Relaxed structures: Pnma ScAlO3(100) on Amm2 BaTiO3(010)

2 cells of ScAlO3(100) on 3 of BaTiO3(010), with [010] along [10-1]; the film is strained by −0.8% and −3.6% in the plane and +1.7% along its normal. The learned potential PET-MAD placed the film on the substrate, for up to three pairs of terminations. DFT then relaxed up to 6 Å on each side of the interface, with the rest of the substrate held and the rest of the film rigid, and the same atoms of each slab alone.

The strained slab of Pnma ScAlO3(100) alone (28 Al, 84 O and 28 Sc atoms), relaxed in r2SCAN+rVV10:
140
Lattice="3.9716 5.6833 0 -7.9432 5.6833 0 0 0 30.72" pbc="T T F"
O -1.73 2.415 6.556
O -5.701 5.256 6.556
O 0.438 5.519 6.557
O -3.534 8.361 6.557
O 3.132 5.541 7.042
O -0.839 8.382 7.042
Sc -1.178 4.348 7.104
Sc -5.149 7.189 7.104
O 0.466 3.183 7.419
O -3.505 6.024 7.418
Al -0.426 1.554 7.497
Al -4.397 4.395 7.497
Al 1.684 4.577 7.5
Al -2.287 7.419 7.5
Sc 0.708 7.258 7.613
Sc -3.264 10.101 7.613
O -2.81 3.89 8.42
O -1.281 6.078 8.42
O -6.782 6.731 8.419
O -5.253 8.919 8.42
O -1.223 1.795 9.098
O -5.195 4.637 9.098
O 1.205 5.27 9.095
O -2.767 8.11 9.096
Sc 0.827 2.919 9.643
Sc -3.144 5.761 9.643
O 0.23 7.613 9.784
O -3.741 10.454 9.784
Al -2.28 2.992 10.039
Al -6.251 5.833 10.039
Al -0.27 5.87 10.039
Al -4.242 8.711 10.039
O -0.798 4.092 10.224
O -4.77 6.934 10.223
Sc 2.64 5.899 10.481
Sc -1.332 8.741 10.482
O 0.714 1.38 11.079
O 2.224 3.542 11.083
O -3.258 4.222 11.079
O -1.747 6.384 11.083
O -1.752 2.133 11.684
O -5.724 4.975 11.684
O 0.706 5.641 11.687
O -3.266 8.483 11.687
Sc -1.339 4.482 12.301
Sc -5.31 7.323 12.301
O 3.183 5.507 12.478
O -0.788 8.349 12.478
Al -0.273 1.581 12.706
Al -4.245 4.423 12.706
Al 1.712 4.423 12.707
Al -2.259 7.265 12.707
O 0.24 3.34 12.934
O -3.732 6.181 12.934
Sc 0.793 7.208 13.107
Sc -3.179 10.05 13.107
O -2.764 3.871 13.726
O -1.253 6.045 13.724
O -6.736 6.712 13.726
O -5.224 8.887 13.724
O -1.253 1.782 14.341
O -5.224 4.623 14.341
O 1.206 5.292 14.339
O -2.765 8.134 14.339
Sc 0.794 2.945 14.957
Sc -3.178 5.786 14.957
O 0.24 7.602 15.132
O -3.731 10.444 15.132
Al -2.258 3.002 15.359
Al -6.23 5.844 15.359
Al -0.273 5.843 15.359
Al -4.244 8.685 15.359
O -0.786 4.086 15.588
O -4.758 6.927 15.588
Sc 2.632 5.902 15.765
Sc -1.339 8.743 15.765
O 0.707 1.379 16.378
O 2.219 3.554 16.381
O -3.264 4.221 16.378
O -1.753 6.396 16.381
O -1.752 2.133 16.994
O -5.724 4.975 16.994
O 0.706 5.641 16.998
O -3.266 8.483 16.998
Sc -1.339 4.482 17.611
Sc -5.31 7.323 17.611
O 3.183 5.507 17.788
O -0.788 8.349 17.788
Al -0.273 1.581 18.016
Al -4.245 4.423 18.016
Al 1.712 4.423 18.017
Al -2.259 7.265 18.017
O 0.24 3.34 18.244
O -3.732 6.181 18.244
Sc 0.793 7.208 18.418
Sc -3.179 10.05 18.418
O -2.764 3.871 19.036
O -1.253 6.045 19.035
O -6.736 6.712 19.036
O -5.224 8.887 19.035
O -1.262 1.782 19.636
O -5.234 4.624 19.636
O 1.201 5.306 19.633
O -2.77 8.148 19.633
Sc 0.788 2.945 20.241
Sc -3.183 5.787 20.241
O 0.252 7.594 20.492
O -3.719 10.436 20.492
Al -2.237 3.011 20.676
Al -0.274 5.817 20.675
Al -6.208 5.853 20.676
Al -4.245 8.659 20.675
O -0.774 4.073 20.932
O -4.746 6.914 20.932
Sc 2.598 5.928 21.07
Sc -1.374 8.769 21.07
O 0.679 1.367 21.617
O 2.222 3.573 21.621
O -3.292 4.209 21.617
O -1.75 6.414 21.621
O -1.708 2.11 22.298
O -5.68 4.952 22.298
O 0.738 5.611 22.3
O -3.234 8.453 22.3
Sc -1.249 4.428 23.101
Sc -5.221 7.27 23.101
Al -0.117 1.606 23.218
Al 1.745 4.267 23.216
Al -4.089 4.447 23.218
Al -2.226 7.109 23.216
O 2.968 5.657 23.294
O -1.004 8.499 23.294
Sc 0.629 7.342 23.604
Sc -3.342 10.184 23.604
O 0.29 3.307 23.674
O -3.682 6.148 23.674
O -2.781 3.594 24.168
O -0.984 6.16 24.169
O -6.752 6.436 24.168
O -4.955 9.002 24.169
